Relaxed structures from a DFT study of a vacancy of Mo beside an adatom of H in free-standing monolayer 2H-MoS2

They can include metastable forms and reference structures, such as a clean host or a free molecule. Learned potentials proposed many of the starting structures, and made any amorphous part.

A slab (HMo35S72, charge +1), relaxed in r2SCAN+rVV10:
108
Lattice="19.0338 0 0 -9.5169 16.4837 0 0 0 19" pbc="T T F"
S 3.148 1.816 7.293
S 6.347 1.827 7.332
S -0.008 1.956 7.296
S 1.59 4.645 7.325
S 4.757 4.581 7.332
S 7.93 4.578 7.348
S -3.175 7.333 7.346
S 3.181 7.348 7.349
S 0.002 7.352 7.34
S -4.754 10.067 7.347
S -1.574 10.08 7.35
S -3.149 12.809 7.341
S -7.832 15.503 7.304
S -4.699 15.537 7.327
S -1.563 15.563 7.35
S 9.522 1.83 7.359
S 12.699 1.825 7.388
S 15.892 1.786 7.43
S -1.6 4.596 7.356
S 11.1 4.572 7.359
S 14.271 4.559 7.364
S 6.347 7.33 7.36
S 9.51 7.326 7.359
S 12.681 7.321 7.353
S 1.601 10.088 7.364
S 4.769 10.085 7.382
S 7.931 10.084 7.39
S 11.084 10.078 7.365
S -6.338 12.801 7.359
S 0.021 12.826 7.364
S 3.194 12.832 7.398
S 6.357 12.835 7.446
S 9.494 12.869 7.434
S 1.602 15.57 7.382
S 4.778 15.57 7.445
S 8.08 15.652 7.734
Mo 1.538 2.778 8.825
Mo -6.341 16.426 8.827
Mo 6.362 0 8.896
Mo 9.518 0.001 8.921
Mo 4.737 2.734 8.87
Mo 7.921 2.746 8.902
Mo 11.098 2.749 8.926
Mo 14.281 2.745 8.948
Mo -1.556 2.784 8.948
Mo -0.002 5.527 8.893
Mo 3.182 5.509 8.895
Mo 6.339 5.486 8.902
Mo 9.512 5.491 8.911
Mo 12.685 5.491 8.914
Mo 15.846 5.51 8.907
Mo -4.759 8.241 8.904
Mo -1.584 8.25 8.904
Mo 4.761 8.241 8.921
Mo 7.93 8.235 8.926
Mo 11.099 8.238 8.914
Mo 1.589 8.25 8.91
Mo -3.164 10.986 8.904
Mo 0.007 10.992 8.916
Mo 3.177 10.99 8.94
Mo 12.695 10.967 8.908
Mo -4.731 13.717 8.895
Mo -1.577 13.733 8.91
Mo 1.59 13.739 8.94
Mo 12.676 0.008 8.963
Mo 6.346 10.973 8.964
Mo 9.519 10.994 8.95
Mo -7.883 13.742 8.955
Mo 4.754 13.733 8.989
Mo 7.903 13.716 9.043
Mo 6.315 16.467 9.041
S 3.114 1.798 10.378
S 6.318 1.833 10.446
S -0.014 1.879 10.417
S 1.586 4.585 10.428
S 4.747 4.554 10.446
S -7.895 15.528 10.423
S -4.752 15.564 10.43
S 9.499 1.838 10.472
S 12.674 1.852 10.502
S 15.87 1.859 10.527
S -1.59 4.637 10.464
S 7.92 4.572 10.462
S 11.095 4.584 10.474
S 14.271 4.595 10.479
S -3.174 7.338 10.463
S 0 7.339 10.464
S 3.17 7.322 10.467
S 6.341 7.305 10.473
S 9.518 7.314 10.474
S 12.689 7.325 10.466
S 4.747 10.048 10.5
S 7.941 10.048 10.503
S -4.747 10.064 10.463
S -1.584 10.074 10.466
S 1.581 10.068 10.479
S 11.116 10.059 10.481
S -6.294 12.786 10.466
S -3.16 12.813 10.465
S -0.006 12.818 10.48
S 3.15 12.807 10.515
S 9.545 12.812 10.531
S -1.59 15.567 10.467
S 1.56 15.57 10.499
S 6.308 12.765 10.553
S 4.693 15.564 10.552
S 7.86 15.527 10.716
H 7.06 15.067 11.707

A slab (HMo35S72, charge +1), relaxed in r2SCAN+rVV10:
108
Lattice="19.0338 0 0 -9.5169 16.4837 0 0 0 19" pbc="T T F"
S 3.144 1.814 7.737
S -0.007 1.943 7.749
S 6.344 1.827 7.763
S 9.521 1.83 7.785
S 12.7 1.823 7.813
S -1.599 4.596 7.786
S 1.59 4.638 7.761
S 4.756 4.579 7.763
S 7.93 4.577 7.775
S 11.1 4.571 7.784
S 14.272 4.557 7.79
S -3.176 7.331 7.772
S 0.001 7.349 7.769
S 3.179 7.345 7.777
S 6.347 7.329 7.786
S 9.509 7.326 7.785
S 12.68 7.32 7.779
S -4.756 10.066 7.773
S -1.577 10.078 7.776
S 1.598 10.085 7.79
S 4.767 10.084 7.807
S 7.93 10.085 7.815
S 11.082 10.08 7.791
S -6.337 12.801 7.788
S -3.152 12.809 7.769
S 0.017 12.824 7.79
S 3.189 12.829 7.824
S -7.84 15.508 7.753
S -4.705 15.54 7.761
S -1.566 15.563 7.777
S 1.6 15.568 7.806
S 15.897 1.781 7.858
S 6.351 12.834 7.872
S 9.492 12.874 7.861
S 4.774 15.564 7.871
S 8.072 15.646 8.167
Mo 6.362 0 9.326
Mo 9.517 0.001 9.346
Mo 4.737 2.734 9.305
Mo 7.922 2.746 9.33
Mo 1.54 2.779 9.273
Mo -0.003 5.527 9.326
Mo 3.182 5.509 9.325
Mo 6.34 5.486 9.33
Mo 9.512 5.491 9.337
Mo 12.684 5.49 9.339
Mo 15.845 5.509 9.335
Mo -1.586 8.249 9.331
Mo 1.587 8.249 9.337
Mo 4.76 8.24 9.347
Mo 11.097 8.238 9.34
Mo 14.273 8.24 9.33
Mo -3.166 10.985 9.331
Mo 0.004 10.991 9.342
Mo 12.694 10.967 9.335
Mo -4.732 13.716 9.326
Mo -1.579 13.732 9.337
Mo -6.34 16.426 9.272
Mo 12.675 0.006 9.387
Mo 11.099 2.748 9.351
Mo 14.283 2.741 9.373
Mo -1.557 2.786 9.377
Mo 7.93 8.236 9.352
Mo 3.173 10.988 9.365
Mo 6.343 10.972 9.389
Mo 9.517 10.997 9.375
Mo -7.882 13.74 9.382
Mo 1.586 13.737 9.365
Mo 4.748 13.729 9.416
Mo 7.893 13.715 9.47
Mo 6.31 16.46 9.468
S 3.119 1.8 10.821
S 6.322 1.833 10.877
S 9.5 1.837 10.898
S 12.675 1.85 10.927
S -0.014 1.912 10.881
S -1.594 4.639 10.894
S 1.588 4.594 10.864
S 4.749 4.557 10.877
S 7.922 4.572 10.889
S 11.095 4.583 10.899
S 14.27 4.591 10.905
S -3.176 7.338 10.889
S -0.002 7.341 10.893
S 3.17 7.323 10.895
S 6.342 7.307 10.899
S 9.518 7.315 10.899
S 12.687 7.324 10.891
S 4.745 10.047 10.925
S 7.94 10.049 10.928
S -4.749 10.063 10.889
S -1.587 10.072 10.892
S 1.578 10.067 10.906
S 11.112 10.061 10.906
S -6.295 12.781 10.896
S -3.16 12.811 10.893
S -0.009 12.816 10.906
S 3.144 12.804 10.941
S -7.868 15.513 10.882
S -4.744 15.561 10.864
S -1.588 15.566 10.894
S 1.558 15.569 10.924
S 15.873 1.851 10.953
S 6.298 12.758 10.983
S 9.539 12.819 10.956
S 4.683 15.558 10.982
H 8.837 16.081 10.968
S 7.685 15.426 11.263

A slab (HMo35S72, charge +1), relaxed in r2SCAN+rVV10:
108
Lattice="19.0338 0 0 -9.5169 16.4837 0 0 0 19" pbc="T T F"
S 3.188 1.861 7.34
S -6.334 12.746 7.316
S -7.893 15.518 7.292
S -4.675 15.571 7.292
S 6.368 1.847 7.397
S 9.533 1.835 7.428
S 0.015 1.961 7.394
S -1.593 4.612 7.425
S 4.77 4.588 7.418
S 7.939 4.581 7.429
S 11.106 4.569 7.437
S 14.275 4.558 7.434
S 1.602 4.656 7.4
S -3.175 7.33 7.414
S 3.182 7.342 7.424
S 6.349 7.321 7.438
S 9.514 7.312 7.434
S 12.686 7.307 7.424
S 0.003 7.352 7.41
S -4.753 10.046 7.394
S 11.092 10.045 7.417
S -1.579 10.074 7.402
S 1.592 10.078 7.424
S 4.755 10.063 7.437
S 7.928 10.056 7.443
S -3.157 12.809 7.375
S 0.013 12.821 7.411
S 3.17 12.815 7.445
S 9.476 12.793 7.408
S -1.549 15.57 7.393
S 1.593 15.568 7.439
S 12.703 1.825 7.455
S 15.898 1.793 7.486
S 6.319 12.794 7.454
S 4.727 15.553 7.475
S 7.927 15.59 7.659
Mo -6.247 16.466 8.821
Mo 4.757 2.736 8.949
Mo 1.577 2.797 8.899
Mo -6.334 10.97 8.945
Mo -3.176 10.986 8.946
Mo -7.874 13.664 8.864
Mo -4.78 13.743 8.886
Mo -1.587 13.739 8.948
Mo -3.153 16.479 8.927
Mo 9.517 -0.001 8.981
Mo 7.937 2.744 8.976
Mo 11.107 2.744 8.999
Mo 14.289 2.742 9.011
Mo -1.542 2.807 9.014
Mo -3.185 5.513 8.978
Mo 0.002 5.533 8.97
Mo 3.186 5.513 8.978
Mo 6.348 5.485 8.988
Mo 9.52 5.486 8.993
Mo 12.693 5.485 8.989
Mo 4.759 8.237 8.994
Mo 7.935 8.228 8.998
Mo 11.106 8.227 8.982
Mo 14.275 8.24 8.97
Mo -1.587 8.254 8.969
Mo 1.586 8.251 8.98
Mo -0.005 10.993 8.97
Mo 3.167 10.981 8.995
Mo 6.333 10.96 9.005
Mo 9.527 10.978 8.986
Mo 1.577 13.732 8.991
Mo 4.739 13.716 9.021
Mo 7.892 13.671 9.022
Mo 6.279 16.438 9.048
Mo 3.151 16.482 9.02
S -8.557 15.974 9.158
S 3.121 1.767 10.442
S -4.79 15.56 10.443
S 6.336 1.813 10.506
S 9.509 1.827 10.544
S -0.013 1.941 10.508
S -1.59 4.649 10.537
S 1.593 4.59 10.511
S 4.755 4.553 10.528
S 7.931 4.566 10.544
S -3.174 7.345 10.531
S -0.003 7.348 10.535
S 3.168 7.328 10.544
S 9.525 7.316 10.549
S 12.697 7.323 10.538
S -4.753 10.079 10.514
S -1.599 10.087 10.52
S 1.57 10.075 10.54
S 11.125 10.066 10.527
S -6.342 12.848 10.468
S -3.206 12.838 10.475
S -0.027 12.82 10.528
S 9.573 12.849 10.51
S -1.602 15.56 10.513
S 12.687 1.839 10.567
S 15.888 1.829 10.563
S 11.106 4.577 10.551
S 14.282 4.585 10.55
S 6.345 7.311 10.55
S 4.744 10.052 10.559
S 7.945 10.06 10.551
S 3.144 12.802 10.563
S 6.317 12.76 10.575
S 4.693 15.541 10.593
S 1.554 15.559 10.557
S 7.876 15.498 10.663
H 7.143 15.052 11.708

A slab (HMo35S72, charge +1, net moment 2 μB), relaxed in r2SCAN+rVV10:
108
Lattice="19.0338 0 0 -9.5169 16.4837 0 0 0 19" pbc="T T F"
S 3.204 1.849 7.305
S 6.367 1.838 7.338
S 0.039 1.869 7.324
S -1.58 4.569 7.344
S 1.6 4.614 7.323
S 4.775 4.594 7.338
S 7.942 4.585 7.349
S -3.175 7.32 7.342
S 0.001 7.333 7.337
S 3.179 7.337 7.346
S 12.684 7.322 7.347
S -4.765 10.073 7.341
S -1.585 10.073 7.343
S -6.349 12.829 7.343
S -3.165 12.817 7.337
S -7.878 15.581 7.324
S -4.721 15.561 7.323
S -1.573 15.567 7.346
S 9.529 1.833 7.358
S 12.701 1.822 7.383
S 15.891 1.767 7.42
S 11.108 4.574 7.356
S 14.278 4.554 7.357
S 6.352 7.335 7.358
S 9.515 7.331 7.356
S 1.589 10.076 7.358
S 4.757 10.074 7.376
S 7.929 10.087 7.383
S 11.083 10.086 7.357
S 0.004 12.82 7.357
S 3.17 12.819 7.39
S 6.324 12.814 7.43
S 9.476 12.878 7.421
S 1.586 15.565 7.376
S 4.743 15.553 7.43
S 7.988 15.599 7.696
Mo 3.204 0.015 8.854
Mo 6.358 0.005 8.895
Mo 9.511 0.001 8.918
Mo 11.106 2.749 8.922
Mo 14.289 2.74 8.939
Mo -1.535 2.755 8.925
Mo 1.615 2.766 8.855
Mo 4.772 2.755 8.886
Mo 7.939 2.752 8.905
Mo 0.004 5.503 8.89
Mo 3.185 5.503 8.895
Mo 6.354 5.498 8.905
Mo 9.523 5.497 8.91
Mo 12.694 5.492 8.909
Mo 15.859 5.488 8.9
Mo -1.588 8.239 8.896
Mo 1.584 8.238 8.905
Mo 4.758 8.235 8.918
Mo 7.935 8.242 8.922
Mo 11.103 8.246 8.908
Mo 14.273 8.24 8.897
Mo -3.174 10.988 8.896
Mo -0.006 10.985 8.909
Mo 3.162 10.978 8.933
Mo 9.518 11.003 8.939
Mo 12.682 10.989 8.899
Mo -4.749 13.735 8.89
Mo -1.59 13.735 8.904
Mo 1.572 13.731 8.933
Mo -7.897 13.775 8.925
Mo 12.662 0 8.956
Mo 6.332 10.964 8.956
Mo 4.729 13.718 8.98
Mo 7.861 13.694 9.028
Mo 6.274 16.444 9.029
S 0.017 1.767 10.339
S -7.977 15.611 10.34
S 3.175 1.832 10.425
S 1.592 4.576 10.44
S -4.758 15.573 10.44
S 6.347 1.836 10.453
S 9.511 1.838 10.472
S 12.681 1.848 10.495
S 15.881 1.839 10.51
S -1.572 4.597 10.456
S 4.765 4.578 10.453
S 7.936 4.581 10.464
S 11.106 4.586 10.47
S 14.281 4.588 10.473
S -3.173 7.325 10.453
S -0.004 7.324 10.456
S 3.166 7.316 10.464
S 6.348 7.317 10.472
S 9.526 7.324 10.47
S 12.693 7.328 10.46
S 4.735 10.04 10.494
S -4.759 10.073 10.452
S -1.596 10.067 10.457
S 1.567 10.058 10.473
S 7.942 10.057 10.495
S 11.115 10.073 10.472
S 6.281 12.748 10.548
S -6.321 12.822 10.456
S -3.175 12.817 10.455
S -0.022 12.811 10.473
S 3.129 12.795 10.509
S 9.534 12.833 10.51
S 4.664 15.548 10.548
S -1.597 15.567 10.464
S 1.546 15.563 10.494
S 7.818 15.502 10.699
H 7.025 15.045 11.695

A slab (HMo35S72, charge +1, net moment 4 μB), relaxed in r2SCAN+rVV10:
108
Lattice="19.0338 0 0 -9.5169 16.4837 0 0 0 19" pbc="T T F"
S -1.594 4.616 7.341
S 1.595 4.625 7.331
S -6.32 12.796 7.347
S -4.718 15.552 7.336
S 3.188 1.837 7.351
S 6.359 1.836 7.353
S 9.523 1.832 7.359
S 12.687 1.826 7.373
S 15.875 1.801 7.394
S 0.008 1.884 7.438
S 4.771 4.588 7.352
S 7.937 4.581 7.355
S 11.103 4.576 7.36
S 14.269 4.568 7.363
S -3.18 7.33 7.354
S -0.001 7.341 7.351
S 3.178 7.339 7.351
S 6.349 7.329 7.359
S 9.516 7.325 7.36
S 12.684 7.322 7.356
S -4.759 10.065 7.355
S -1.587 10.073 7.353
S 1.585 10.077 7.359
S 4.754 10.07 7.369
S 7.926 10.072 7.374
S 11.092 10.072 7.366
S -3.162 12.812 7.354
S 0.002 12.818 7.36
S 3.165 12.816 7.377
S 6.323 12.803 7.404
S 9.499 12.842 7.398
S -1.573 15.565 7.353
S 1.582 15.564 7.369
S 4.732 15.555 7.404
S -7.901 15.556 7.461
S 7.997 15.606 7.689
Mo 6.365 -0.001 8.908
Mo 9.514 0 8.918
Mo 12.66 0.003 8.943
Mo 7.938 2.75 8.913
Mo 11.102 2.748 8.922
Mo 14.27 2.742 8.931
Mo -1.601 2.822 8.913
Mo 1.63 2.826 8.9
Mo 4.772 2.754 8.908
Mo 0.001 5.513 8.907
Mo 3.183 5.512 8.906
Mo 6.351 5.497 8.912
Mo 9.518 5.494 8.915
Mo 12.687 5.494 8.916
Mo 15.852 5.504 8.913
Mo -1.59 8.245 8.91
Mo 1.587 8.246 8.912
Mo 4.758 8.238 8.918
Mo 7.932 8.238 8.922
Mo 11.103 8.237 8.917
Mo 14.271 8.238 8.913
Mo -3.171 10.983 8.912
Mo -0.004 10.986 8.915
Mo 3.163 10.981 8.927
Mo 6.332 10.961 8.943
Mo 9.511 10.983 8.934
Mo 12.694 10.975 8.917
Mo -7.878 13.682 8.92
Mo -4.744 13.728 8.911
Mo -1.582 13.734 8.914
Mo 1.576 13.731 8.928
Mo -6.257 16.481 8.907
Mo 4.73 13.718 8.958
Mo 7.867 13.684 8.993
Mo 6.271 16.448 8.989
S 0.011 1.816 10.297
S -7.933 15.581 10.317
S 3.18 1.837 10.462
S 6.354 1.834 10.466
S 9.514 1.834 10.475
S 12.676 1.842 10.491
S 15.87 1.849 10.49
S -1.584 4.619 10.479
S 1.595 4.618 10.474
S 4.766 4.585 10.465
S 7.934 4.579 10.471
S 11.101 4.582 10.474
S 14.269 4.584 10.475
S -3.177 7.331 10.47
S -0.002 7.337 10.467
S 3.172 7.329 10.472
S 6.345 7.32 10.475
S 9.519 7.319 10.475
S 12.688 7.323 10.473
S 4.74 10.048 10.488
S -4.754 10.064 10.472
S -1.59 10.07 10.471
S 1.575 10.066 10.477
S 7.932 10.053 10.492
S 11.106 10.061 10.477
S -6.31 12.8 10.484
S -3.163 12.813 10.469
S -0.011 12.813 10.477
S 3.139 12.8 10.498
S 6.29 12.758 10.525
S 9.537 12.811 10.496
S -4.72 15.556 10.478
S -1.583 15.565 10.473
S 1.556 15.563 10.488
S 4.679 15.55 10.524
S 7.851 15.519 10.615
H 7.115 15.095 11.669

A slab (HMo35S72, charge +1), relaxed in HSE06:
108
Lattice="18.902 0 0 -9.451 16.3696 0 0 0 19" pbc="T T F"
S 3.124 1.803 7.299
S 6.303 1.814 7.342
S -0.005 1.959 7.302
S 1.579 4.625 7.331
S 4.723 4.551 7.342
S -7.761 15.388 7.309
S -4.657 15.423 7.332
S 9.455 1.818 7.37
S 12.611 1.812 7.398
S 15.784 1.772 7.441
S 7.874 4.546 7.358
S 11.021 4.54 7.368
S 14.171 4.529 7.371
S -1.588 4.57 7.363
S -3.153 7.284 7.355
S 0.002 7.306 7.351
S 3.159 7.299 7.361
S 6.302 7.28 7.371
S 9.443 7.275 7.369
S 12.592 7.27 7.362
S -4.72 9.997 7.356
S -1.562 10.011 7.36
S 1.59 10.019 7.375
S 4.735 10.015 7.394
S 7.875 10.015 7.4
S 11.007 10.008 7.373
S -6.29 12.71 7.366
S -3.123 12.719 7.351
S 0.021 12.736 7.375
S 3.169 12.742 7.41
S 9.427 12.783 7.445
S -1.551 15.456 7.361
S 1.589 15.462 7.393
S 6.307 12.743 7.453
S 4.739 15.459 7.452
S 8.016 15.54 7.744
Mo 1.526 2.773 8.819
Mo -6.286 16.304 8.821
Mo 6.317 -0.001 8.898
Mo 9.452 0.002 8.924
Mo 4.702 2.714 8.869
Mo 7.866 2.726 8.905
Mo 11.02 2.73 8.927
Mo 14.182 2.729 8.947
Mo 6.294 5.448 8.905
Mo -0.003 5.494 8.895
Mo 3.158 5.472 8.897
Mo 9.445 5.453 8.913
Mo 12.596 5.453 8.914
Mo 15.736 5.473 8.907
Mo -1.573 8.195 8.906
Mo 1.577 8.195 8.914
Mo 4.727 8.184 8.925
Mo 7.875 8.178 8.929
Mo 11.021 8.181 8.915
Mo 14.175 8.184 8.904
Mo -3.141 10.909 8.907
Mo 0.006 10.917 8.92
Mo 3.153 10.913 8.944
Mo 12.608 10.891 8.909
Mo -4.695 13.62 8.897
Mo -1.565 13.638 8.914
Mo 1.577 13.644 8.943
Mo 12.588 0.006 8.964
Mo -1.545 2.777 8.95
Mo 6.299 10.898 8.966
Mo 9.455 10.917 8.95
Mo -7.819 13.642 8.957
Mo 4.718 13.637 8.991
Mo 7.839 13.616 9.043
Mo 6.261 16.349 9.041
S 3.084 1.781 10.362
S 6.271 1.82 10.439
S -0.018 1.876 10.405
S 4.712 4.52 10.439
S 1.573 4.557 10.422
S -7.835 15.414 10.408
S -4.718 15.453 10.424
S 9.432 1.826 10.467
S 12.586 1.841 10.494
S 15.759 1.847 10.517
S 7.865 4.54 10.456
S -1.581 4.613 10.458
S 11.018 4.553 10.467
S 14.172 4.565 10.471
S -3.153 7.288 10.455
S -0.001 7.291 10.459
S 3.148 7.271 10.462
S 6.297 7.255 10.467
S 9.452 7.264 10.467
S 12.601 7.274 10.458
S -4.715 9.993 10.456
S -1.574 10.004 10.461
S 1.569 9.999 10.476
S 4.713 9.978 10.495
S 7.887 9.979 10.496
S 11.04 9.99 10.473
S -6.245 12.693 10.461
S -3.136 12.723 10.459
S -0.007 12.729 10.476
S 3.126 12.718 10.51
S 6.259 12.674 10.549
S 9.479 12.723 10.521
S -1.579 15.46 10.462
S 1.548 15.463 10.494
S 4.656 15.454 10.548
S 7.794 15.413 10.702
H 7.006 14.959 11.701

A slab (HMo35S72, charge +1), relaxed in HSE06:
108
Lattice="18.902 0 0 -9.451 16.3696 0 0 0 19" pbc="T T F"
S 3.12 1.803 7.743
S 6.302 1.815 7.773
S 9.457 1.818 7.797
S 12.614 1.812 7.825
S -0.004 1.951 7.756
S 4.724 4.549 7.772
S 7.876 4.547 7.785
S 11.024 4.54 7.795
S 14.174 4.526 7.801
S -1.587 4.571 7.796
S 1.579 4.618 7.768
S -3.153 7.283 7.783
S 0.002 7.303 7.779
S 3.159 7.297 7.788
S 6.304 7.28 7.796
S 9.444 7.276 7.795
S 12.593 7.27 7.79
S -4.721 9.997 7.783
S -1.564 10.01 7.786
S 1.588 10.018 7.801
S 4.734 10.015 7.819
S 7.877 10.018 7.827
S 11.007 10.011 7.802
S -6.288 12.71 7.797
S -3.125 12.72 7.779
S 0.019 12.736 7.801
S 3.166 12.74 7.837
S -7.767 15.394 7.759
S -4.661 15.428 7.767
S -1.552 15.457 7.788
S 1.589 15.461 7.819
S 15.79 1.767 7.872
S 6.302 12.744 7.882
S 9.425 12.791 7.876
S 4.736 15.453 7.88
S 8.007 15.534 8.18
Mo 6.319 0 9.328
Mo 4.705 2.716 9.304
Mo 7.868 2.728 9.332
Mo 1.53 2.775 9.27
Mo 6.297 5.449 9.332
Mo -0.002 5.495 9.328
Mo 3.16 5.473 9.327
Mo 9.447 5.454 9.339
Mo 12.598 5.453 9.342
Mo 15.737 5.473 9.337
Mo -1.574 8.194 9.334
Mo 1.577 8.195 9.34
Mo 4.728 8.184 9.35
Mo 11.022 8.183 9.342
Mo 14.175 8.184 9.332
Mo -3.141 10.909 9.333
Mo 0.005 10.916 9.346
Mo 12.609 10.891 9.338
Mo -4.694 13.62 9.328
Mo -1.565 13.638 9.34
Mo -6.282 16.307 9.267
Mo 9.452 0.002 9.35
Mo 12.587 0.005 9.391
Mo 11.023 2.73 9.354
Mo 14.186 2.725 9.376
Mo -1.544 2.78 9.381
Mo 7.876 8.18 9.354
Mo 3.151 10.912 9.369
Mo 6.298 10.898 9.392
Mo 9.453 10.921 9.379
Mo -7.815 13.642 9.387
Mo 1.575 13.642 9.369
Mo 4.713 13.634 9.421
Mo 7.829 13.616 9.475
Mo 6.256 16.34 9.473
S 3.093 1.784 10.807
S 6.277 1.822 10.87
S 9.435 1.826 10.893
S 12.589 1.839 10.921
S 15.766 1.838 10.947
S -0.015 1.913 10.874
S 4.716 4.525 10.869
S 7.868 4.542 10.883
S -1.582 4.616 10.89
S 1.578 4.568 10.859
S 11.019 4.553 10.893
S 14.173 4.561 10.9
S -3.154 7.289 10.884
S -0.001 7.294 10.888
S 3.15 7.274 10.889
S 6.299 7.257 10.893
S 9.453 7.265 10.894
S 12.601 7.274 10.885
S -4.714 9.993 10.884
S -1.574 10.004 10.888
S 1.568 9.998 10.902
S 4.713 9.977 10.92
S 7.887 9.981 10.923
S 11.038 9.992 10.901
S -6.242 12.69 10.892
S -3.135 12.722 10.887
S -0.008 12.728 10.902
S 3.12 12.715 10.938
S -7.803 15.4 10.873
S -4.708 15.451 10.858
S -1.576 15.46 10.89
S 1.547 15.462 10.92
S 6.25 12.666 10.983
S 9.476 12.732 10.951
S 4.644 15.45 10.982
H 8.763 15.97 10.982
S 7.612 15.309 11.257

A slab (HMo35S72, charge +1, net moment 2 μB), relaxed in HSE06:
108
Lattice="18.902 0 0 -9.451 16.3696 0 0 0 19" pbc="T T F"
S 0.047 1.845 7.336
S 3.188 1.841 7.308
S 6.326 1.825 7.344
S 1.589 4.582 7.327
S 4.744 4.565 7.344
S -3.153 7.267 7.346
S 0.001 7.28 7.343
S -4.733 10.004 7.345
S -1.575 10.003 7.347
S -6.309 12.746 7.347
S -3.144 12.729 7.342
S -7.823 15.484 7.324
S -4.686 15.454 7.326
S 15.783 1.749 7.435
S 9.465 1.819 7.366
S 12.614 1.807 7.394
S -1.567 4.53 7.351
S 11.031 4.541 7.363
S 14.179 4.519 7.363
S 7.888 4.553 7.355
S 3.156 7.286 7.353
S 6.308 7.286 7.364
S 9.449 7.281 7.362
S 12.595 7.271 7.351
S 1.576 10.006 7.365
S 4.721 10.004 7.385
S 7.872 10.02 7.391
S 11.004 10.018 7.361
S 0.003 12.731 7.365
S 3.145 12.729 7.401
S 6.273 12.723 7.439
S 9.406 12.793 7.431
S 4.706 15.441 7.442
S -1.562 15.46 7.354
S 1.574 15.456 7.386
S 7.924 15.487 7.708
Mo 3.185 0.021 8.847
Mo 6.313 0.004 8.893
Mo 9.444 0.001 8.918
Mo -1.521 2.736 8.933
Mo 1.611 2.748 8.852
Mo 4.742 2.738 8.883
Mo 7.885 2.734 8.904
Mo 11.03 2.73 8.922
Mo 14.19 2.722 8.941
Mo 15.75 5.447 8.896
Mo 0.004 5.462 8.889
Mo 3.161 5.465 8.893
Mo 6.311 5.461 8.903
Mo 9.458 5.46 8.908
Mo 12.606 5.453 8.906
Mo -1.578 8.182 8.893
Mo 1.572 8.181 8.903
Mo 4.723 8.178 8.917
Mo 7.879 8.187 8.921
Mo 11.026 8.19 8.905
Mo 14.174 8.183 8.892
Mo -3.154 10.912 8.892
Mo -0.008 10.908 8.908
Mo 3.137 10.901 8.934
Mo 9.452 10.927 8.938
Mo 12.593 10.916 8.894
Mo -4.719 13.641 8.886
Mo -1.58 13.64 8.903
Mo 1.558 13.635 8.935
Mo -7.841 13.684 8.926
Mo 6.284 10.888 8.958
Mo 4.691 13.621 8.985
Mo 7.798 13.595 9.032
Mo 6.223 16.326 9.035
Mo 3.121 16.367 8.959
S 0.015 1.753 10.334
S -7.932 15.509 10.321
S 3.158 1.821 10.413
S 6.305 1.824 10.443
S 1.581 4.543 10.432
S 4.733 4.548 10.443
S -1.561 4.568 10.449
S -3.152 7.273 10.44
S -0.006 7.272 10.445
S 12.606 7.278 10.448
S -4.728 10.003 10.439
S -1.588 9.996 10.446
S -6.277 12.734 10.445
S -3.157 12.728 10.443
S -4.728 15.466 10.429
S 9.445 1.825 10.464
S 12.593 1.836 10.488
S 15.77 1.828 10.507
S 7.882 4.55 10.454
S 11.03 4.556 10.46
S 14.183 4.558 10.463
S 3.143 7.265 10.455
S 6.304 7.267 10.463
S 9.461 7.274 10.459
S 1.552 9.986 10.464
S 4.7 9.968 10.487
S 7.887 9.987 10.486
S 11.039 10.004 10.461
S -0.027 12.72 10.465
S 3.101 12.703 10.503
S 6.231 12.655 10.545
S 9.469 12.744 10.502
S 4.625 15.436 10.547
S -1.588 15.458 10.455
S 1.532 15.454 10.488
S 7.749 15.387 10.695
H 6.959 14.935 11.692
